Relaxed structures from a DFT study of an adlayer of IrCp on Al/Ir-terminated IrAl(110)

They can include metastable forms and reference structures, such as a clean host or a free molecule. Learned potentials proposed many of the starting structures, and made any amorphous part.

A slab (Al56C25H25Ir61), relaxed in rev-vdW-DF2 with the first 56 atoms held:
167
Lattice="14.7277 0 0 -4.9092 12.1497 0 0 0 25" pbc="T T F"
Al 3.682 0 6
Al 11.046 0 6
Ir 1.227 0.868 6
Ir 8.591 0.868 6
Al 6.137 1.736 6
Al 13.5 1.736 6
Ir 3.682 2.603 6
Ir 11.046 2.603 6
Al 1.227 3.471 6
Al 8.591 3.471 6
Ir -1.227 4.339 6
Ir 6.137 4.339 6
Al 3.682 5.207 6
Al 11.046 5.207 6
Ir 1.227 6.075 6
Ir 8.591 6.075 6
Al -1.227 6.943 6
Al 6.137 6.943 6
Ir 3.682 7.811 6
Ir 11.046 7.811 6
Al 1.227 8.678 6
Al 8.591 8.678 6
Ir -1.227 9.546 6
Ir 6.137 9.546 6
Al -3.682 10.414 6
Al 3.682 10.414 6
Ir 1.227 11.282 6
Ir 8.591 11.282 6
Al 0 0 8.126
Al 7.364 0 8.126
Ir 4.909 0.868 8.126
Ir 12.273 0.868 8.126
Al 2.455 1.736 8.126
Al 9.819 1.736 8.126
Ir 0 2.603 8.126
Ir 7.364 2.603 8.126
Al 4.909 3.471 8.126
Al 12.273 3.471 8.126
Ir 2.455 4.339 8.126
Ir 9.819 4.339 8.126
Al 0 5.207 8.126
Al 7.364 5.207 8.126
Ir -2.455 6.075 8.126
Ir 4.909 6.075 8.126
Al 2.455 6.943 8.126
Al 9.819 6.943 8.126
Ir 0 7.811 8.126
Ir 7.364 7.811 8.126
Al -2.455 8.678 8.126
Al 4.909 8.678 8.126
Ir 2.455 9.546 8.126
Ir 9.819 9.546 8.126
Al 0 10.414 8.126
Al 7.364 10.414 8.126
Ir -2.455 11.282 8.126
Ir 4.909 11.282 8.126
Al 3.677 0.001 10.247
Ir 8.605 0.844 10.243
Ir 1.238 0.873 10.195
Al 13.519 1.746 10.236
Ir 3.714 2.576 10.217
Ir 11.047 2.603 10.223
Al 8.603 3.461 10.23
Ir 6.157 4.316 10.209
Ir -1.224 4.358 10.201
Al 3.676 5.187 10.242
Ir 1.237 6.074 10.191
Ir 8.603 6.072 10.233
Al -1.22 6.942 10.204
Ir 3.656 7.827 10.217
Ir 11.058 7.781 10.209
Ir -1.235 9.543 10.19
Ir 6.108 9.557 10.2
Al -3.688 10.415 10.228
Ir 1.209 11.293 10.209
Ir 8.581 11.296 10.207
Al 6.151 1.716 10.312
Al 1.238 3.47 10.252
Al 11.044 5.193 10.273
Al 6.136 6.95 10.262
Al 1.221 8.685 10.27
Al 8.586 8.697 10.282
Al 3.657 10.418 10.286
Al 6.137 12.137 10.287
Ir 4.884 6.013 12.23
Ir -0.061 7.734 12.229
Ir -2.478 11.287 12.242
Ir 12.302 0.852 12.302
Ir 0.006 2.601 12.258
Ir 7.433 2.573 12.322
Ir 2.457 4.302 12.266
Ir -2.439 6.039 12.302
Ir 7.364 7.824 12.277
Ir 2.406 9.57 12.303
Ir 9.898 9.575 12.255
Ir 4.913 0.827 12.357
Ir 9.866 4.334 12.372
Al 7.371 5.223 12.392
Al 2.423 6.914 12.445
Al 4.808 8.604 12.443
Al -0.1 10.338 12.418
Ir 4.975 11.227 12.357
Al 0.033 0.025 12.518
Al 2.473 1.728 12.484
Al 9.857 1.707 12.536
Al 4.891 3.419 12.525
Al 12.327 3.455 12.484
Al 0.025 5.171 12.511
Al 9.788 7.019 12.529
Al -2.456 8.666 12.468
Al 7.595 10.485 12.688
Al 7.579 0.066 12.758
Ir 6.127 9.501 14.336
Ir 10.933 5.484 14.413
Ir 1.071 11.329 14.353
Ir 11.031 0.069 14.544
Ir 5.975 1.944 14.531
H 6.073 6.512 14.706
H 4.716 4.662 14.803
H 0.814 8.347 14.798
H 9.589 2.621 14.994
H 12.299 2.663 15.122
H 7.412 4.438 15.208
C 6.085 7.408 15.317
H -1.434 9.742 15.343
C 5.228 3.878 15.363
H 8.277 7.927 15.409
C 0.766 9.279 15.36
C 10.216 1.875 15.484
C 11.652 1.92 15.579
C 6.639 3.78 15.604
H -1.715 7.194 15.637
H 10.469 8.108 15.584
C 7.256 8.162 15.681
C -0.428 9.997 15.669
H 3.919 7.678 15.787
C -2.602 6.634 15.921
C 10.774 7.104 15.88
C 4.944 8.023 15.899
H 2.925 9.675 15.876
C 1.886 9.979 15.932
C 4.583 2.788 16.049
H 3.513 2.594 16.06
C 9.766 0.719 16.224
H 8.735 0.389 16.315
C 12.086 5.256 16.297
C 9.901 6.027 16.306
C 12.09 0.818 16.376
H -1.777 4.601 16.376
H 8.825 6.085 16.441
C -0.063 11.163 16.385
C 6.867 2.662 16.47
C 6.818 9.259 16.479
H 13.121 0.577 16.622
C 10.716 4.89 16.569
C 5.382 9.182 16.587
C 1.371 11.141 16.577
C 5.596 2.063 16.75
H -0.763 11.909 16.746
C 10.922 0.094 16.787
H 7.827 2.353 16.872
H 10.375 3.926 16.932
H 7.476 9.99 16.938
H 4.738 9.856 17.145
H 1.956 11.852 17.151
H 5.425 1.236 17.427
H 6.009 11.396 17.457

A slab (Al56C25H25Ir61), relaxed in rev-vdW-DF2 with the first 56 atoms held:
167
Lattice="14.7277 0 0 -4.9092 12.1497 0 0 0 25" pbc="T T F"
Al 3.682 0 6
Al 11.046 0 6
Ir 1.227 0.868 6
Ir 8.591 0.868 6
Al 6.137 1.736 6
Al 13.5 1.736 6
Ir 3.682 2.603 6
Ir 11.046 2.603 6
Al 1.227 3.471 6
Al 8.591 3.471 6
Ir -1.227 4.339 6
Ir 6.137 4.339 6
Al 3.682 5.207 6
Al 11.046 5.207 6
Ir 1.227 6.075 6
Ir 8.591 6.075 6
Al -1.227 6.943 6
Al 6.137 6.943 6
Ir 3.682 7.811 6
Ir 11.046 7.811 6
Al 1.227 8.678 6
Al 8.591 8.678 6
Ir -1.227 9.546 6
Ir 6.137 9.546 6
Al -3.682 10.414 6
Al 3.682 10.414 6
Ir 1.227 11.282 6
Ir 8.591 11.282 6
Al 0 0 8.126
Al 7.364 0 8.126
Ir 4.909 0.868 8.126
Ir 12.273 0.868 8.126
Al 2.455 1.736 8.126
Al 9.819 1.736 8.126
Ir 0 2.603 8.126
Ir 7.364 2.603 8.126
Al 4.909 3.471 8.126
Al 12.273 3.471 8.126
Ir 2.455 4.339 8.126
Ir 9.819 4.339 8.126
Al 0 5.207 8.126
Al 7.364 5.207 8.126
Ir -2.455 6.075 8.126
Ir 4.909 6.075 8.126
Al 2.455 6.943 8.126
Al 9.819 6.943 8.126
Ir 0 7.811 8.126
Ir 7.364 7.811 8.126
Al -2.455 8.678 8.126
Al 4.909 8.678 8.126
Ir 2.455 9.546 8.126
Ir 9.819 9.546 8.126
Al 0 10.414 8.126
Al 7.364 10.414 8.126
Ir -2.455 11.282 8.126
Ir 4.909 11.282 8.126
Al 3.699 0.004 10.24
Ir 1.228 0.866 10.187
Ir 8.568 0.898 10.219
Al 6.117 1.735 10.237
Ir 3.662 2.627 10.202
Ir 11.03 2.61 10.23
Al 1.21 3.483 10.219
Ir 6.124 4.338 10.234
Ir -1.261 4.359 10.214
Al 11.029 5.203 10.195
Ir 1.219 6.09 10.218
Ir 8.604 6.065 10.211
Al 6.142 6.928 10.246
Ir 3.698 7.796 10.206
Ir 11.051 7.803 10.231
Ir -1.208 9.528 10.207
Ir 6.15 9.546 10.2
Al 3.669 10.401 10.247
Ir 1.243 11.263 10.217
Ir 8.596 11.284 10.201
Al 11.062 0.014 10.277
Al 13.489 1.737 10.277
Al 8.579 3.485 10.276
Al 3.682 5.225 10.294
Al -1.242 6.935 10.252
Al 1.247 8.674 10.255
Al 8.616 8.687 10.275
Al -3.674 10.405 10.299
Ir 0.042 2.666 12.241
Ir 7.369 7.763 12.248
Ir 4.859 11.286 12.228
Ir 4.928 0.916 12.259
Ir 12.309 0.862 12.327
Ir 7.377 2.651 12.346
Ir 2.426 4.388 12.302
Ir 9.811 4.377 12.329
Ir 12.218 6.058 12.322
Ir -0.09 7.779 12.294
Ir 2.425 9.51 12.294
Ir 9.806 9.558 12.329
Ir -2.36 11.303 12.264
Al 0.182 0.113 12.431
Al 2.483 1.759 12.421
Ir 4.898 6.075 12.37
Al 4.937 8.677 12.367
Al 9.891 1.671 12.483
Al 12.297 3.44 12.455
Al 4.919 3.496 12.539
Al 9.807 6.983 12.488
Al 7.257 10.34 12.458
Al 0.028 10.425 12.483
Al 2.427 12.141 12.467
Al -0.015 5.177 12.587
Al 7.324 5.225 12.561
Al -2.513 8.748 12.573
Al 2.279 6.886 12.71
Ir 8.631 11.322 14.184
Ir 8.804 3.103 14.375
Ir -1.294 6.904 14.383
Ir 3.806 7.801 14.371
Ir 3.695 5.046 14.55
H 4.754 10.688 14.649
H 2.932 2.17 15.027
H 5.545 2.794 15.182
H 10.645 1.079 15.338
C 4.497 9.819 15.263
H 0.75 1.052 15.545
C 3.337 3.044 15.531
H 2.268 10.049 15.512
C 4.728 3.377 15.608
H 6.48 8.826 15.557
H -3.639 10.556 15.615
C 10.007 1.875 15.724
H 11.387 3.659 15.696
C 3.172 9.478 15.712
C 0.035 0.269 15.786
C 5.414 8.857 15.772
C 10.123 11.011 15.818
C 10.409 3.242 15.928
H 1.079 6.427 15.944
C 13.372 0.459 16.052
H 8.046 0.816 16.102
H 12.861 1.417 16.081
C 8.626 1.736 16.115
C 0.029 6.666 16.105
H 0.01 8.918 16.099
C 8.9 10.327 16.148
C 2.591 4.048 16.221
H -0.954 4.627 16.175
C -1.059 5.71 16.202
C -0.533 7.979 16.17
H 1.511 4.069 16.339
C -2.285 6.435 16.339
C -1.962 7.831 16.271
H -2.682 8.646 16.305
H 8.787 9.255 16.292
C 7.869 11.325 16.296
C 9.264 3.962 16.381
C 4.854 4.589 16.375
H 11.446 6.014 16.431
C 8.164 3.031 16.503
C 4.669 7.912 16.528
C 3.283 8.308 16.521
H 9.214 5.029 16.588
H 5.787 5.085 16.63
H 6.834 11.14 16.573
C 3.527 4.997 16.753
H 7.167 3.266 16.861
H 5.097 7.085 17.081
H 2.469 7.84 17.067
H 3.267 5.842 17.379

A slab (Al56C30H30Ir62), relaxed in rev-vdW-DF2 with the first 56 atoms held:
178
Lattice="14.7277 0 0 -4.9092 12.1497 0 0 0 25" pbc="T T F"
Al 3.682 0 6
Al 11.046 0 6
Ir 1.227 0.868 6
Ir 8.591 0.868 6
Al 6.137 1.736 6
Al 13.5 1.736 6
Ir 3.682 2.603 6
Ir 11.046 2.603 6
Al 1.227 3.471 6
Al 8.591 3.471 6
Ir -1.227 4.339 6
Ir 6.137 4.339 6
Al 3.682 5.207 6
Al 11.046 5.207 6
Ir 1.227 6.075 6
Ir 8.591 6.075 6
Al -1.227 6.943 6
Al 6.137 6.943 6
Ir 3.682 7.811 6
Ir 11.046 7.811 6
Al 1.227 8.678 6
Al 8.591 8.678 6
Ir -1.227 9.546 6
Ir 6.137 9.546 6
Al -3.682 10.414 6
Al 3.682 10.414 6
Ir 1.227 11.282 6
Ir 8.591 11.282 6
Al 0 0 8.126
Al 7.364 0 8.126
Ir 4.909 0.868 8.126
Ir 12.273 0.868 8.126
Al 2.455 1.736 8.126
Al 9.819 1.736 8.126
Ir 0 2.603 8.126
Ir 7.364 2.603 8.126
Al 4.909 3.471 8.126
Al 12.273 3.471 8.126
Ir 2.455 4.339 8.126
Ir 9.819 4.339 8.126
Al 0 5.207 8.126
Al 7.364 5.207 8.126
Ir -2.455 6.075 8.126
Ir 4.909 6.075 8.126
Al 2.455 6.943 8.126
Al 9.819 6.943 8.126
Ir 0 7.811 8.126
Ir 7.364 7.811 8.126
Al -2.455 8.678 8.126
Al 4.909 8.678 8.126
Ir 2.455 9.546 8.126
Ir 9.819 9.546 8.126
Al 0 10.414 8.126
Al 7.364 10.414 8.126
Ir -2.455 11.282 8.126
Ir 4.909 11.282 8.126
Al 3.696 0.003 10.212
Ir 1.26 0.844 10.209
Ir 8.613 0.854 10.235
Al 13.517 1.721 10.222
Ir 3.701 2.593 10.219
Ir 11.065 2.581 10.203
Al 8.602 3.469 10.233
Ir -1.225 4.334 10.182
Ir 6.143 4.323 10.204
Al 11.033 5.202 10.233
Ir 1.226 6.076 10.199
Ir 8.575 6.095 10.207
Al 6.136 6.961 10.249
Ir 3.651 7.835 10.23
Ir 11.025 7.824 10.204
Ir -1.225 9.543 10.225
Ir 6.114 9.556 10.206
Al -3.67 10.407 10.244
Ir 1.214 11.294 10.215
Ir 8.607 11.258 10.225
Al 6.151 1.725 10.299
Al 1.247 3.47 10.272
Al 3.662 5.195 10.269
Al -1.237 6.945 10.285
Al 1.201 8.674 10.294
Al 8.567 8.679 10.25
Al 3.676 10.431 10.269
Al 6.153 12.134 10.288
Ir -0.022 2.541 12.236
Ir 9.812 4.303 12.247
Ir 4.945 6.056 12.222
Ir 4.886 0.82 12.334
Ir 12.309 0.825 12.31
Ir 7.396 2.588 12.322
Ir 2.442 4.33 12.314
Ir 12.189 6.043 12.255
Ir -0.006 7.752 12.33
Ir 7.399 7.833 12.281
Ir 9.91 9.533 12.306
Ir 2.454 9.595 12.279
Ir -2.448 11.246 12.295
Al 2.466 1.757 12.425
Al 12.256 3.44 12.435
Al -0.171 5.087 12.404
Al 7.397 5.214 12.41
Al 4.886 8.659 12.444
Ir 4.995 11.251 12.36
Al 4.879 3.453 12.472
Al 9.802 6.921 12.49
Al 2.543 6.991 12.491
Al -0.063 10.326 12.497
Al 0.004 0.042 12.555
Al 7.582 0.086 12.577
Al 9.849 1.725 12.56
Al -2.41 8.589 12.575
Al 7.576 10.478 12.692
Ir 1.178 5.94 14.205
Ir 1.151 11.527 14.347
Ir 6.139 9.563 14.391
Ir -3.802 10.566 14.372
Ir 5.818 2.033 14.51
Ir 10.987 0.176 14.576
H 4.694 4.844 14.716
H 6.422 6.594 14.694
H 2.284 8.741 14.65
H 10.274 3.087 14.838
C 1.896 9.585 15.216
C 5.077 4.012 15.31
H -1.272 4.556 15.335
C 6.257 7.465 15.318
C 10.526 2.198 15.42
H -0.271 9.057 15.354
H 7.277 4.447 15.508
H 3.699 10.863 15.544
H 0.291 0.918 15.575
H 12.766 2.311 15.6
H 3.225 2.774 15.645
H 1.111 3.305 15.568
H 4.031 7.435 15.577
C 0.533 9.728 15.643
H 8.524 1.225 15.697
C 6.424 3.814 15.744
C -0.341 5.005 15.67
H 8.348 8.208 15.666
C 11.836 1.803 15.843
C 4.289 2.915 15.816
C 0.926 4.354 15.788
C 4.99 7.894 15.817
C 7.282 8.329 15.833
C 2.65 10.678 15.756
H 2.884 0.191 15.933
C 9.59 1.221 15.917
H 8.555 10.886 15.923
C -4.262 12.081 15.873
C -0.161 6.384 16
H -0.952 7.129 15.989
C 9.628 10.919 16.087
C -2.895 11.707 16.088
C 1.891 5.326 16.229
C 1.208 6.585 16.37
C 10.483 9.823 16.417
C -2.885 10.308 16.384
H 2.93 5.137 16.482
C 0.457 10.86 16.501
C 11.706 0.626 16.649
C 5.137 2.1 16.634
C 6.46 2.65 16.578
H 10.185 8.805 16.649
C 5.213 9.028 16.625
C 6.621 9.312 16.632
H -2.009 9.694 16.568
C 1.764 11.451 16.562
C 10.315 0.276 16.711
H 1.643 7.507 16.741
H -0.421 11.205 17.038
H 7.337 2.293 17.111
H 12.518 0.129 17.17
H 6.952 0.165 17.154
H 4.82 1.238 17.211
H 4.449 9.566 17.177
H 7.103 10.078 17.23
H 4.981 11.605 17.279

A slab (Al56C30H30Ir62), relaxed in rev-vdW-DF2 with the first 56 atoms held:
178
Lattice="14.7277 0 0 -4.9092 12.1497 0 0 0 25" pbc="T T F"
Al 3.682 0 6
Al 11.046 0 6
Ir 1.227 0.868 6
Ir 8.591 0.868 6
Al 6.137 1.736 6
Al 13.5 1.736 6
Ir 3.682 2.603 6
Ir 11.046 2.603 6
Al 1.227 3.471 6
Al 8.591 3.471 6
Ir -1.227 4.339 6
Ir 6.137 4.339 6
Al 3.682 5.207 6
Al 11.046 5.207 6
Ir 1.227 6.075 6
Ir 8.591 6.075 6
Al -1.227 6.943 6
Al 6.137 6.943 6
Ir 3.682 7.811 6
Ir 11.046 7.811 6
Al 1.227 8.678 6
Al 8.591 8.678 6
Ir -1.227 9.546 6
Ir 6.137 9.546 6
Al -3.682 10.414 6
Al 3.682 10.414 6
Ir 1.227 11.282 6
Ir 8.591 11.282 6
Al 0 0 8.126
Al 7.364 0 8.126
Ir 4.909 0.868 8.126
Ir 12.273 0.868 8.126
Al 2.455 1.736 8.126
Al 9.819 1.736 8.126
Ir 0 2.603 8.126
Ir 7.364 2.603 8.126
Al 4.909 3.471 8.126
Al 12.273 3.471 8.126
Ir 2.455 4.339 8.126
Ir 9.819 4.339 8.126
Al 0 5.207 8.126
Al 7.364 5.207 8.126
Ir -2.455 6.075 8.126
Ir 4.909 6.075 8.126
Al 2.455 6.943 8.126
Al 9.819 6.943 8.126
Ir 0 7.811 8.126
Ir 7.364 7.811 8.126
Al -2.455 8.678 8.126
Al 4.909 8.678 8.126
Ir 2.455 9.546 8.126
Ir 9.819 9.546 8.126
Al 0 10.414 8.126
Al 7.364 10.414 8.126
Ir -2.455 11.282 8.126
Ir 4.909 11.282 8.126
Al 3.703 0.006 10.243
Ir 1.238 0.872 10.185
Ir 8.567 0.904 10.214
Al 6.117 1.734 10.238
Ir 3.667 2.629 10.2
Ir 11.039 2.596 10.239
Al 1.216 3.489 10.22
Ir 6.112 4.342 10.23
Ir -1.267 4.367 10.216
Al 11.012 5.198 10.229
Ir 1.209 6.09 10.228
Ir 8.584 6.083 10.217
Al 6.129 6.94 10.236
Ir 3.692 7.799 10.214
Ir 11.035 7.811 10.237
Ir -1.207 9.532 10.204
Ir 6.155 9.538 10.201
Al -3.653 10.414 10.249
Al 3.678 10.402 10.245
Ir 1.243 11.262 10.209
Ir 8.618 11.27 10.207
Al 13.497 1.732 10.254
Al 8.583 3.49 10.281
Al 3.676 5.231 10.297
Al -1.251 6.944 10.262
Al 1.235 8.669 10.264
Al 8.615 8.703 10.278
Al 6.158 12.14 10.266
Ir 0.035 2.647 12.219
Ir -2.399 11.294 12.247
Ir 4.882 11.282 12.222
Ir 4.921 0.91 12.258
Ir 12.304 0.867 12.296
Ir 7.363 2.658 12.346
Ir 2.443 4.382 12.313
Ir 12.219 6.087 12.331
Ir -0.121 7.792 12.322
Ir 7.387 7.863 12.274
Ir 2.421 9.523 12.278
Al 0.095 0.06 12.403
Al 2.48 1.753 12.405
Al 12.275 3.464 12.446
Ir 9.753 4.367 12.362
Al 7.3 5.25 12.44
Ir 4.895 6.124 12.369
Ir 9.842 9.595 12.359
Al 2.427 12.148 12.428
Al 9.89 1.671 12.471
Al 4.916 3.505 12.54
Al 9.827 6.984 12.533
Al 4.959 8.713 12.452
Al 0.014 10.427 12.47
Al 0.004 5.154 12.558
Al -2.504 8.735 12.576
Al 2.27 6.886 12.657
Al 7.238 10.393 12.698
Ir 8.781 2.946 14.411
Ir -1.195 6.648 14.418
Ir 3.672 7.836 14.375
Ir 8.766 11.294 14.38
Ir 8.686 8.562 14.521
Ir 3.784 5.06 14.558
H 3.993 10.837 14.646
H 0.529 1.718 14.764
H 8.428 5.591 14.809
H 12.608 1.76 15.102
H 3.102 2.177 15.074
H 5.706 2.857 15.071
H 10.436 0.712 15.209
C -0.034 0.99 15.35
C 3.895 9.963 15.289
C 8.557 6.504 15.388
H 10.785 6.702 15.366
H 1.666 9.685 15.415
C 13.269 1.013 15.527
C 4.905 3.42 15.548
C 3.519 3.057 15.559
H 1.383 6.175 15.594
C 9.85 1.513 15.659
H -0.459 4.18 15.743
C 9.826 7.079 15.715
C 2.66 9.333 15.676
H 6.025 9.508 15.718
H 6.47 7.165 15.784
H 7.805 0.566 15.877
H 11.353 3.182 15.906
C 0.35 6.289 15.918
C 7.531 7.32 15.946
C 4.977 9.273 15.894
C 8.45 1.433 16.003
C 10.339 2.815 16.033
C -0.64 5.229 15.973
H -3.376 11.725 16.105
C -4.42 12.029 16.067
C 2.803 4.035 16.31
C 5.057 4.63 16.318
C -0.299 7.509 16.276
H 0.145 8.497 16.317
C -1.884 5.794 16.394
C 7.997 12.069 16.378
C 8.074 2.704 16.526
C 9.239 3.554 16.545
H 1.738 4.025 16.518
H 5.995 5.134 16.537
C -1.68 7.207 16.523
C 3.004 8.237 16.524
C 9.594 8.236 16.527
H 11.915 5.258 16.564
C 4.436 8.192 16.635
C 8.167 8.394 16.659
C 9.206 11.372 16.693
C 3.75 5.006 16.779
H -2.437 7.939 16.787
H 7.004 11.845 16.76
H 7.087 2.975 16.886
H 9.267 4.581 16.9
H 2.303 7.596 17.047
H 10.36 8.876 16.953
H 4.998 7.488 17.243
H 7.651 9.164 17.224
H 3.515 5.843 17.425
H 9.284 10.542 17.381

A slab (Al56C30H30Ir62), relaxed in rev-vdW-DF2 with the first 56 atoms held:
178
Lattice="14.7277 0 0 -4.9092 12.1497 0 0 0 25" pbc="T T F"
Al 3.682 0 6
Al 11.046 0 6
Ir 1.227 0.868 6
Ir 8.591 0.868 6
Al 6.137 1.736 6
Al 13.5 1.736 6
Ir 3.682 2.603 6
Ir 11.046 2.603 6
Al 1.227 3.471 6
Al 8.591 3.471 6
Ir -1.227 4.339 6
Ir 6.137 4.339 6
Al 3.682 5.207 6
Al 11.046 5.207 6
Ir 1.227 6.075 6
Ir 8.591 6.075 6
Al -1.227 6.943 6
Al 6.137 6.943 6
Ir 3.682 7.811 6
Ir 11.046 7.811 6
Al 1.227 8.678 6
Al 8.591 8.678 6
Ir -1.227 9.546 6
Ir 6.137 9.546 6
Al -3.682 10.414 6
Al 3.682 10.414 6
Ir 1.227 11.282 6
Ir 8.591 11.282 6
Al 0 0 8.126
Al 7.364 0 8.126
Ir 4.909 0.868 8.126
Ir 12.273 0.868 8.126
Al 2.455 1.736 8.126
Al 9.819 1.736 8.126
Ir 0 2.603 8.126
Ir 7.364 2.603 8.126
Al 4.909 3.471 8.126
Al 12.273 3.471 8.126
Ir 2.455 4.339 8.126
Ir 9.819 4.339 8.126
Al 0 5.207 8.126
Al 7.364 5.207 8.126
Ir -2.455 6.075 8.126
Ir 4.909 6.075 8.126
Al 2.455 6.943 8.126
Al 9.819 6.943 8.126
Ir 0 7.811 8.126
Ir 7.364 7.811 8.126
Al -2.455 8.678 8.126
Al 4.909 8.678 8.126
Ir 2.455 9.546 8.126
Ir 9.819 9.546 8.126
Al 0 10.414 8.126
Al 7.364 10.414 8.126
Ir -2.455 11.282 8.126
Ir 4.909 11.282 8.126
Al 3.698 0.003 10.212
Ir 1.261 0.844 10.209
Ir 8.614 0.854 10.235
Al 13.519 1.721 10.221
Ir 3.702 2.593 10.22
Ir 11.066 2.58 10.203
Al 8.603 3.469 10.232
Ir -1.224 4.333 10.182
Ir 6.144 4.323 10.204
Al 11.034 5.201 10.234
Ir 1.227 6.075 10.199
Ir 8.576 6.094 10.207
Al 6.137 6.96 10.248
Ir 3.652 7.834 10.229
Ir 11.026 7.824 10.204
Al 8.567 8.678 10.249
Ir -1.224 9.543 10.226
Ir 6.115 9.556 10.206
Al -3.669 10.407 10.243
Ir 1.216 11.293 10.215
Ir 8.608 11.257 10.225
Al 6.152 1.724 10.299
Al 1.248 3.469 10.272
Al 3.663 5.194 10.268
Al -1.236 6.945 10.286
Al 1.201 8.673 10.293
Al 3.678 10.431 10.27
Al 6.154 12.133 10.288
Ir -0.021 2.538 12.236
Ir 9.814 4.3 12.247
Ir 4.946 6.054 12.221
Ir 4.889 0.819 12.335
Ir 12.314 0.823 12.307
Ir 7.399 2.588 12.322
Ir 2.444 4.329 12.314
Ir 12.191 6.043 12.255
Ir -0.004 7.752 12.331
Ir 7.401 7.832 12.281
Ir 9.911 9.534 12.303
Ir 2.456 9.592 12.279
Ir -2.447 11.248 12.294
Al 2.467 1.755 12.426
Al 12.257 3.44 12.433
Al -0.169 5.085 12.405
Al 7.398 5.213 12.409
Al 4.89 8.658 12.442
Ir 5 11.251 12.363
Al 4.881 3.452 12.472
Al 9.803 6.919 12.489
Al 2.544 6.99 12.489
Al -0.061 10.326 12.501
Al 0.01 0.038 12.564
Al 7.585 0.085 12.569
Al 9.852 1.723 12.563
Al -2.408 8.588 12.578
Al 7.58 10.477 12.694
Ir 1.182 5.94 14.205
Ir 1.163 11.529 14.345
Ir 6.144 9.556 14.391
Ir -3.781 10.534 14.373
Ir 5.823 2.031 14.51
Ir 11.012 0.17 14.576
H 2.363 8.766 14.639
H 4.708 4.843 14.718
H 6.472 6.593 14.698
H 10.318 3.083 14.851
C 1.956 9.602 15.204
C 5.087 4.009 15.312
H -1.268 4.563 15.347
C 6.283 7.46 15.319
H -0.197 9.026 15.346
C 10.574 2.193 15.429
H 7.288 4.439 15.514
H 4.054 7.4 15.541
H 3.732 10.916 15.53
H 0.298 0.847 15.649
H 12.817 2.292 15.574
H 3.232 2.775 15.641
H 1.113 3.305 15.568
C 0.591 9.714 15.636
H 8.571 1.233 15.738
C 6.433 3.808 15.748
C -0.333 5.01 15.677
H 8.358 8.232 15.703
C 2.688 10.71 15.745
C 11.888 1.789 15.832
C 4.296 2.913 15.815
C 0.932 4.354 15.789
C 5.002 7.873 15.796
H 2.907 0.152 15.937
C 9.64 1.222 15.94
C 7.288 8.338 15.852
C -4.236 12.01 15.915
C -0.149 6.387 16.006
H -0.938 7.134 15.999
H 8.601 10.784 15.98
C 9.675 10.831 16.121
C -2.86 11.652 16.095
C 1.901 5.324 16.225
C 1.223 6.585 16.369
C 10.554 9.741 16.406
C -2.822 10.246 16.358
H 2.941 5.133 16.474
H -1.934 9.643 16.51
C 0.495 10.839 16.503
C 11.764 0.611 16.637
C 5.141 2.094 16.631
C 6.466 2.641 16.579
H 10.275 8.713 16.618
C 5.196 9.009 16.609
C 6.6 9.311 16.64
C 1.79 11.457 16.559
C 10.371 0.269 16.72
H 1.663 7.507 16.736
H -0.386 11.162 17.046
H 12.581 0.109 17.144
H 7.341 2.282 17.113
H 4.416 9.538 17.148
H 6.961 0.173 17.156
H 4.821 1.231 17.205
H 7.061 10.082 17.248
H 5.04 11.598 17.29
